Relaxed structures: Fm-3m Ag(110) on F-43m NiMnSb(110)

2 cells of Ag(110) on 1 of NiMnSb(110), with [001] along [1-10]; the film is strained by +1.6% and +1.6% in the plane and −1.0% along its normal. The learned potential PET-MAD placed the film on the substrate, for up to three pairs of terminations. DFT then relaxed up to 6 Å on each side of the interface, with the rest of the substrate held and the rest of the film rigid, and the same atoms of each slab alone.

The interface (Ag16Mn6Ni6Sb6), relaxed in r2SCAN+rVV10:
34
Lattice="4.1483 0 0 0 5.8666 0 0 0 35.84" pbc="T T F"
Sb 2.074 0 6.789
Ni 0 1.467 6.789
Mn 2.074 2.933 6.789
Mn 0 0 8.863
Sb 0 2.933 8.863
Ni 2.074 4.4 8.863
Sb 2.074 0 10.937
Ni 0 1.467 10.937
Mn 2.074 2.933 10.937
Mn 0.001 0.002 13.024
Sb 0.001 2.932 13.018
Ni 2.075 4.408 13.018
Sb 2.075 0.013 15.113
Ni 0.001 1.462 15.099
Mn 2.075 2.931 15.087
Ni 2.074 4.402 17.099
Sb 0 2.937 17.179
Mn 0 0.014 17.263
Ag 2.073 2.827 19.212
Ag 2.073 5.846 19.222
Ag 4.147 4.358 20.52
Ag 4.147 1.408 20.554
Ag 2.072 2.887 22.013
Ag 2.072 5.825 22.016
Ag 4.146 1.419 23.428
Ag 4.146 4.363 23.407
Ag 2.072 2.89 24.864
Ag 2.072 5.824 24.864
Ag 4.145 1.427 26.262
Ag 4.145 4.36 26.262
Ag 2.069 2.888 27.759
Ag 2.069 5.822 27.759
Ag 4.141 1.421 29.04
Ag 4.141 4.354 29.04

The strained slab of Fm-3m Ag(110) alone (Ag16), relaxed in r2SCAN+rVV10:
16
Lattice="4.1483 0 0 0 5.8666 0 0 0 23.04" pbc="T T F"
Ag 2.069 2.894 6.625
Ag 2.069 5.828 6.625
Ag 4.144 1.427 7.904
Ag 4.144 4.361 7.904
Ag 2.068 2.895 9.409
Ag 2.068 5.829 9.409
Ag 4.143 1.428 10.798
Ag 4.142 4.362 10.8
Ag 2.07 2.89 12.239
Ag 2.07 5.823 12.239
Ag 4.143 1.426 13.638
Ag 4.143 4.359 13.638
Ag 2.068 2.888 15.135
Ag 2.068 5.821 15.135
Ag 4.14 1.42 16.415
Ag 4.14 4.353 16.415
